Relaxed structures from a DFT study of these cases:
- In in place of one Pd atom in the top plane of the Pd(111) surface
- In in place of one Pd atom 2.3 Å below the Pd(111) surface
- In in place of one Pd atom 4.5 Å below the Pd(111) surface

They can include metastable forms, forms that only their symmetry keeps from distorting, and reference structures, such as a clean host or a free molecule. Many lattices were held, and may come from another functional. Learned potentials proposed many of the starting structures, and made any amorphous part.

A slab (1 In and 53 Pd atoms), relaxed in rev-vdW-DF2 with the first 18 atoms held:
54
Lattice="8.2915 0 0 -4.1457 7.1806 0 0 0 24.8" pbc="T T F"
Pd 0 1.596 5.5
Pd 2.764 1.596 5.5
Pd 5.528 1.596 5.5
Pd -1.382 3.989 5.5
Pd 1.382 3.989 5.5
Pd 4.146 3.989 5.5
Pd -2.764 6.383 5.5
Pd 0 6.383 5.5
Pd 2.764 6.383 5.5
Pd 1.382 0.798 7.757
Pd 4.146 0.798 7.757
Pd 6.91 0.798 7.757
Pd 0 3.191 7.757
Pd 2.764 3.191 7.757
Pd 5.528 3.191 7.757
Pd -1.382 5.585 7.757
Pd 1.382 5.585 7.757
Pd 4.146 5.585 7.757
Pd 0 0 10.004
Pd 2.763 0.002 10.004
Pd 5.528 0.002 10.004
Pd 1.383 2.392 10.004
Pd 4.146 2.393 10.011
Pd 6.908 2.392 10.004
Pd 0 4.787 9.988
Pd 2.766 4.787 10.004
Pd 5.526 4.787 10.004
Pd -1.38 3.991 12.243
Pd 1.381 3.99 12.243
Pd 0 6.381 12.243
Pd 0 1.596 12.255
Pd 2.766 1.597 12.269
Pd 5.527 1.597 12.269
Pd 4.146 3.988 12.269
Pd -2.763 6.383 12.256
Pd 2.764 6.382 12.256
Pd 1.381 0.797 14.505
Pd 4.147 0.796 14.526
Pd 6.912 0.797 14.505
Pd 0.001 3.193 14.502
Pd 2.764 3.192 14.527
Pd 5.53 3.192 14.526
Pd -1.38 5.584 14.502
Pd 1.382 5.584 14.502
Pd 4.147 5.587 14.506
Pd 0.001 0 16.753
Pd -1.373 2.393 16.78
Pd 1.377 2.392 16.78
Pd -2.76 4.794 16.78
Pd 0.002 4.787 16.762
Pd 2.763 4.794 16.78
Pd -1.385 7.175 16.78
Pd 1.388 7.175 16.779
In 4.148 2.393 16.917

A slab (1 In and 53 Pd atoms), relaxed in rev-vdW-DF2 with the first 18 atoms held:
54
Lattice="8.2915 0 0 -4.1457 7.1806 0 0 0 24.8" pbc="T T F"
Pd 0 1.596 5.5
Pd 2.764 1.596 5.5
Pd 5.528 1.596 5.5
Pd -1.382 3.989 5.5
Pd 1.382 3.989 5.5
Pd 4.146 3.989 5.5
Pd -2.764 6.383 5.5
Pd 0 6.383 5.5
Pd 2.764 6.383 5.5
Pd 1.382 0.798 7.757
Pd 4.146 0.798 7.757
Pd 6.91 0.798 7.757
Pd 0 3.191 7.757
Pd 2.764 3.191 7.757
Pd 5.528 3.191 7.757
Pd -1.382 5.585 7.757
Pd 1.382 5.585 7.757
Pd 4.146 5.585 7.757
Pd 0 0.001 10.005
Pd 2.764 0 10.008
Pd 5.528 0 10.008
Pd -1.378 2.396 9.999
Pd 1.379 2.396 9.999
Pd 4.146 2.394 10.008
Pd -2.763 4.787 10.005
Pd 0 4.783 9.999
Pd 2.763 4.787 10.005
Pd 0 1.597 12.264
Pd 2.762 1.597 12.262
Pd 5.53 1.597 12.262
Pd -1.381 3.989 12.264
Pd 1.382 3.989 12.264
Pd 4.146 3.991 12.261
Pd -2.765 6.382 12.261
Pd 0 6.381 12.262
Pd 2.765 6.382 12.26
Pd 1.378 0.795 14.524
Pd 6.914 0.795 14.524
Pd 0.001 3.191 14.522
Pd 2.765 3.196 14.524
Pd 5.528 3.196 14.524
Pd -1.386 5.583 14.525
Pd 1.387 5.583 14.524
Pd 4.146 5.585 14.505
In 4.146 0.798 14.592
Pd -1.381 2.393 16.792
Pd 1.383 2.393 16.793
Pd 4.146 2.405 16.843
Pd 0 4.787 16.792
Pd 2.766 4.788 16.78
Pd 5.526 4.788 16.781
Pd -4.145 7.178 16.78
Pd -1.391 7.175 16.843
Pd 1.392 7.175 16.842

A slab (1 In and 53 Pd atoms), relaxed in rev-vdW-DF2 with the first 18 atoms held:
54
Lattice="8.2915 0 0 -4.1457 7.1806 0 0 0 24.8" pbc="T T F"
Pd 0 1.596 5.5
Pd 2.764 1.596 5.5
Pd 5.528 1.596 5.5
Pd -1.382 3.989 5.5
Pd 1.382 3.989 5.5
Pd 4.146 3.989 5.5
Pd -2.764 6.383 5.5
Pd 0 6.383 5.5
Pd 2.764 6.383 5.5
Pd 1.382 0.798 7.757
Pd 4.146 0.798 7.757
Pd 6.91 0.798 7.757
Pd 0 3.191 7.757
Pd 2.764 3.191 7.757
Pd 5.528 3.191 7.757
Pd -1.382 5.585 7.757
Pd 1.382 5.585 7.757
Pd 4.146 5.585 7.757
Pd 0 0 10.014
Pd 2.757 0.004 10
Pd 5.534 0.004 10
Pd -1.382 2.394 10.014
Pd 1.382 2.394 10.014
Pd 4.145 2.396 10.011
Pd 0 4.78 10
Pd 2.765 4.787 10.011
Pd 5.526 4.787 10.011
Pd 0 1.597 12.275
Pd 2.759 1.604 12.277
Pd 5.531 1.603 12.277
Pd -1.386 3.984 12.277
Pd 1.385 3.984 12.277
Pd 4.145 3.99 12.272
Pd -2.772 6.383 12.277
In -0.001 6.385 12.284
Pd 2.771 6.384 12.277
Pd 1.379 0.8 14.534
Pd 6.911 0.8 14.534
Pd 0 3.191 14.534
Pd 2.767 3.195 14.537
Pd 5.523 3.195 14.537
Pd 4.145 5.582 14.537
Pd 4.145 0.812 14.555
Pd -1.393 5.58 14.554
Pd 1.392 5.581 14.555
Pd 2.763 0.002 16.804
Pd 5.527 0.002 16.804
Pd 8.291 0 16.797
Pd -1.384 2.396 16.797
Pd 1.382 2.395 16.797
Pd 4.145 2.407 16.826
Pd -0.001 4.789 16.804
Pd 2.773 4.783 16.825
Pd 5.517 4.783 16.825
